Relaxed structures from a DFT study of Zn substituting for Al at the Σ5 (310)[001] symmetric tilt grain boundary in CsCl-type RuAl

They can include metastable forms and reference structures, such as a clean host or a free molecule. Learned potentials proposed many of the starting structures, and made any amorphous part.

A slab (Al77Ru78Zn, net moment 1.6 μB), relaxed in r2SCAN with the first 24 atoms held:
156
Lattice="8.9491 0 0 0 9.4332 0 0 0 37.64" pbc="T T F"
Al 0.002 8.624 17.707
Al 2.985 8.624 17.707
Al 5.968 8.624 17.707
Ru 1.493 3.805 18.046
Ru 4.476 3.805 18.046
Ru 7.459 3.805 18.046
Al 0.002 1.776 18.647
Al 2.985 1.776 18.647
Al 5.968 1.776 18.647
Ru 0.002 6.536 18.913
Ru 2.985 6.536 18.913
Ru 5.968 6.536 18.913
Ru 1.493 8.679 19.827
Ru 4.476 8.679 19.827
Ru 7.459 8.679 19.827
Al 0.002 4.094 20.071
Al 2.985 4.094 20.071
Al 5.968 4.094 20.071
Ru 1.493 5.921 20.908
Ru 4.476 5.921 20.908
Ru 7.459 5.921 20.908
Al 0.002 0.979 21.171
Al 2.985 0.979 21.171
Al 5.968 0.979 21.171
Ru 0.004 2.744 6.478
Ru 3.014 2.725 6.491
Ru 5.941 2.725 6.491
Ru 4.478 0.94 7.481
Ru 1.49 0.95 7.491
Ru 7.467 0.95 7.491
Al 0.002 5.388 7.609
Al 2.978 5.395 7.607
Al 5.976 5.395 7.608
Ru 1.494 3.553 8.384
Ru 4.477 3.56 8.378
Ru 7.46 3.553 8.384
Al 0.003 8.407 8.428
Al 2.979 8.403 8.437
Al 5.975 8.403 8.436
Ru 1.492 6.488 9.236
Ru 4.477 6.486 9.233
Ru 7.463 6.488 9.237
Al 0.003 1.702 9.437
Al 2.983 1.7 9.435
Al 5.971 1.701 9.434
Al 0.002 4.638 10.334
Al 2.983 4.641 10.335
Al 5.971 4.64 10.335
Ru 1.493 9.276 10.32
Ru 4.477 9.276 10.316
Ru 7.462 9.277 10.32
Ru 1.494 2.732 11.219
Ru 4.477 2.733 11.215
Ru 7.459 2.732 11.219
Al 0.002 7.401 11.218
Al 2.985 7.401 11.216
Al 5.969 7.401 11.216
Al 0.002 0.844 12.197
Al 2.986 0.844 12.194
Al 5.967 0.844 12.194
Ru 1.493 5.554 12.2
Ru 4.476 5.555 12.198
Ru 7.46 5.554 12.2
Al 0.002 3.636 13.098
Al 2.986 3.637 13.097
Al 5.967 3.637 13.097
Ru 1.494 8.38 13.118
Ru 4.476 8.38 13.117
Ru 7.459 8.38 13.118
Ru 1.494 1.783 14.085
Ru 4.476 1.784 14.084
Ru 7.458 1.783 14.085
Al 0.002 6.535 14.092
Al 2.985 6.535 14.092
Al 5.967 6.535 14.092
Ru 1.493 4.601 14.954
Ru 4.476 4.601 14.954
Ru 7.459 4.601 14.954
Al 0.002 9.307 14.993
Al 2.985 9.306 14.994
Al 5.967 9.306 14.994
Al 0.002 2.809 15.983
Al 2.985 2.809 15.983
Al 5.968 2.809 15.983
Ru 1.493 7.439 16.048
Ru 4.476 7.439 16.048
Ru 7.459 7.439 16.048
Al 0.001 5.479 16.72
Al 2.985 5.479 16.72
Al 5.967 5.479 16.72
Ru 1.494 0.942 16.872
Ru 4.476 0.942 16.872
Ru 7.46 0.942 16.872
Ru 1.493 2.96 21.757
Ru 4.476 2.96 21.758
Ru 7.459 2.96 21.757
Al 0.001 7.743 21.86
Al 2.985 7.744 21.859
Al 5.967 7.744 21.859
Al 0.002 4.818 22.834
Al 2.985 4.817 22.832
Al 5.968 4.817 22.832
Ru 1.493 0.105 22.895
Ru 4.476 0.105 22.895
Ru 7.459 0.104 22.895
Ru 1.494 6.716 23.722
Ru 4.476 6.715 23.721
Ru 7.457 6.716 23.722
Al 0.002 2.026 23.754
Al 2.986 2.025 23.755
Al 5.967 2.024 23.755
Ru 1.495 3.871 24.696
Ru 4.477 3.871 24.695
Ru 7.458 3.871 24.696
Al 5.965 8.563 24.75
Al 0.002 8.562 24.751
Al 2.987 8.563 24.75
Al 0.003 5.782 25.604
Al 2.989 5.78 25.61
Al 5.965 5.78 25.61
Ru 1.495 1.041 25.652
Ru 4.477 1.041 25.658
Ru 7.459 1.042 25.652
Al 0.003 2.912 26.585
Al 2.99 2.912 26.594
Al 5.965 2.912 26.594
Ru 1.498 7.641 26.604
Ru 4.477 7.639 26.61
Ru 7.456 7.641 26.605
Al 0.004 0.088 27.537
Al 2.989 0.091 27.546
Al 5.967 0.091 27.546
Ru 1.495 4.807 27.463
Ru 4.478 4.804 27.478
Ru 7.46 4.807 27.463
Al 0.003 6.664 28.446
Ru 1.495 2.006 28.541
Ru 7.461 2.005 28.54
Al 2.987 6.65 28.459
Al 5.967 6.65 28.459
Ru 4.479 2.022 28.568
Al 0.003 3.881 29.315
Al 2.965 3.9 29.353
Al 5.992 3.9 29.352
Ru 1.495 8.542 29.482
Ru 4.478 8.543 29.494
Ru 7.462 8.541 29.481
Al 0.003 0.929 30.166
Al 2.98 0.929 30.166
Al 5.976 0.929 30.166
Ru 1.458 5.688 30.315
Ru 4.478 5.671 30.344
Ru 7.499 5.689 30.316
Al 2.97 7.439 31.142
Al 5.985 7.439 31.141
Zn 0.004 7.54 31.285
